Relaxed structures: In0.25Ga0.75As0.75Sb0.25/GaAs0.5Sb0.5 on InP(001)

Each layer is strained to the substrate's lattice, and an alloy is one quasirandom cell.

A superlattice of the two layers (As31Ga44In4Sb17), relaxed in r2SCAN:
96
Lattice="8.3226 0 0 0 8.3226 0 0 0 35.2072" pbc="T T T"
Ga 4.277 0.074 0.615
Ga 8.208 0 0.67
Ga 4.149 4.093 0.678
Ga 8.317 4.161 0.664
As 6.225 4.158 2.042
As 6.195 0.003 2.127
As 2.083 4.155 2.084
Sb 2.125 8.318 2.091
Ga 6.166 2.122 3.458
Ga 6.151 6.196 3.486
Ga 2.158 2.173 3.551
Ga 2.175 6.141 3.579
As 4.191 2.201 4.942
Sb 8.292 2.056 4.976
As 4.192 6.101 5.013
Sb 8.292 6.284 5.031
In 4.236 0.021 6.428
Ga 4.19 4.108 6.539
Ga 8.211 0.045 6.607
In 0.004 4.135 6.754
Sb 2.018 0.078 8.098
As 6.277 0.097 8.101
As 2.234 4.065 8.117
As 6.109 4.066 8.108
Ga 6.224 2.101 9.583
In 6.229 6.23 9.582
Ga 2.11 2.158 9.675
In 2.101 6.151 9.695
As 4.197 2.094 11.042
As 8.298 2.136 11.035
As 4.203 6.226 11.212
As 8.289 6.198 11.212
Ga 4.235 0.036 12.434
Ga 8.242 0.042 12.453
Ga 4.196 4.126 12.517
Ga 8.296 4.125 12.58
Sb 2.104 0.022 13.938
As 6.211 0.024 13.882
As 2.126 4.138 13.921
As 6.207 4.137 13.959
Ga 6.145 2.056 15.319
Ga 6.161 6.265 15.289
Ga 2.197 2.184 15.42
Ga 2.185 6.138 15.386
As 4.204 2.085 16.85
Sb 8.301 2.084 16.817
As 4.204 6.241 16.816
Sb 8.303 6.233 16.83
Ga 4.271 4.171 18.221
Ga 4.169 8.317 18.265
Ga 0.006 0.013 18.389
Ga 8.203 4.143 18.371
As 2.104 0.013 19.725
As 6.227 0.006 19.715
Sb 2.103 4.159 19.753
As 6.208 4.152 19.768
Ga 6.223 2.063 21.148
Ga 6.282 6.255 21.099
Ga 2.103 1.977 21.235
Ga 2.02 6.358 21.191
As 4.192 2.03 22.607
As 8.296 2.046 22.553
As 8.285 6.282 22.558
Sb 4.182 6.273 22.673
Ga 8.315 4.16 23.896
Ga 8.232 0.009 24.004
Ga 4.162 4.025 24.043
Ga 4.269 0.117 24.157
As 6.294 0.048 25.549
Sb 2.046 0.039 25.569
Sb 2.034 4.118 25.557
Sb 6.282 4.131 25.555
Ga 6.248 6.364 26.973
Ga 6.349 1.976 27.089
Ga 2.08 6.241 27.086
Ga 1.955 2.076 27.204
Sb 4.186 2.048 28.622
As 8.276 2.035 28.625
Sb 4.2 6.283 28.62
Sb 8.287 6.273 28.611
Ga 8.213 4.049 30.029
Ga 8.312 0.098 30.16
Ga 4.281 4.162 30.153
Ga 4.159 0.01 30.271
As 2.033 0.048 31.606
As 6.277 0.034 31.603
Sb 2.038 4.14 31.552
As 6.295 4.125 31.563
Ga 6.359 6.226 32.906
Ga 6.257 2.096 33.025
Ga 1.934 6.34 32.997
Ga 2.064 2.012 33.114
As 4.189 2.089 34.43
Sb 4.176 6.237 34.361
As 8.292 2.071 34.485
As 8.277 6.254 34.466
